Relaxed structures from a DFT study of gaseous Fe(iPr-amd); name: (N,N'-diisopropylacetamidinato)iron

They can include metastable forms and fragments. An ion may have rearranged or come apart. Learned potentials proposed many of the starting structures.

The neutral form of Fe(iPr-amd) (8 C, 1 Fe, 17 H and 2 N atoms, sextet), relaxed in ωB97X-D3(BJ):
28
pbc="F F F"
Fe -2.051 -0.693 0.649
C -2.358 2.561 -1.002
C -0.937 2.219 -0.558
C -0.479 3.126 0.589
N -0.902 0.821 -0.168
C 0.19 0.068 -0.108
C 1.565 0.514 -0.542
N -0.052 -1.138 0.397
C 0.929 -2.204 0.486
C 0.62 -3.055 1.717
C 0.929 -3.054 -0.789
H -2.67 1.914 -1.836
H -3.064 2.408 -0.169
H -2.43 3.611 -1.326
H -0.268 2.384 -1.424
H 0.552 2.891 0.895
H -1.132 2.98 1.465
H -0.518 4.189 0.299
H 2.012 -0.224 -1.223
H 2.222 0.595 0.338
H 1.54 1.488 -1.046
H 1.94 -1.774 0.618
H 1.345 -3.877 1.826
H -0.388 -3.494 1.63
H 0.644 -2.441 2.63
H 1.672 -3.867 -0.73
H 1.156 -2.442 -1.676
H -0.066 -3.503 -0.94

The cation of Fe(iPr-amd) (8 C, 1 Fe, 17 H and 2 N atoms, charge +1, quintet), relaxed in ωB97X-D3(BJ):
28
pbc="F F F"
Fe -1.88 -0.635 0.584
C -2.404 2.554 -0.946
C -0.961 2.242 -0.564
C -0.448 3.159 0.546
N -0.896 0.84 -0.146
C 0.204 0.072 -0.11
C 1.569 0.517 -0.538
N -0.048 -1.154 0.379
C 0.93 -2.237 0.5
C 0.554 -3.09 1.707
C 0.976 -3.057 -0.79
H -2.753 1.892 -1.754
H -3.068 2.431 -0.072
H -2.5 3.593 -1.29
H -0.332 2.365 -1.462
H 0.596 2.933 0.813
H -1.065 3.047 1.452
H -0.496 4.211 0.227
H 2.033 -0.241 -1.183
H 2.205 0.634 0.353
H 1.537 1.473 -1.072
H 1.921 -1.79 0.684
H 1.274 -3.91 1.844
H -0.442 -3.543 1.562
H 0.539 -2.489 2.629
H 1.722 -3.862 -0.708
H 1.239 -2.436 -1.66
H -0.005 -3.52 -0.986

The anion of Fe(iPr-amd) (8 C, 1 Fe, 17 H and 2 N atoms, charge -1, quintet), relaxed in ωB97X-D3(BJ):
28
pbc="F F F"
Fe -2.078 -0.88 0.67
C -0.021 2.306 2.066
C 0.405 0.845 2.274
C -0.041 0.346 3.65
N -0.167 -0.019 1.269
C 0.324 -0.174 0.051
C 1.607 0.481 -0.442
N -0.415 -0.953 -0.724
C -0.147 -1.169 -2.126
C -0.606 -2.58 -2.5
C -0.865 -0.123 -2.993
H 0.332 2.685 1.093
H -1.122 2.365 2.067
H 0.373 2.967 2.861
H 1.515 0.807 2.256
H 0.296 -0.691 3.807
H -1.142 0.345 3.703
H 0.358 0.98 4.461
H 1.383 1.196 -1.249
H 2.291 -0.278 -0.854
H 2.13 1.02 0.358
H 0.94 -1.103 -2.345
H -0.454 -2.788 -3.575
H -1.677 -2.691 -2.262
H -0.057 -3.331 -1.91
H -0.695 -0.297 -4.071
H -0.521 0.895 -2.748
H -1.947 -0.164 -2.789
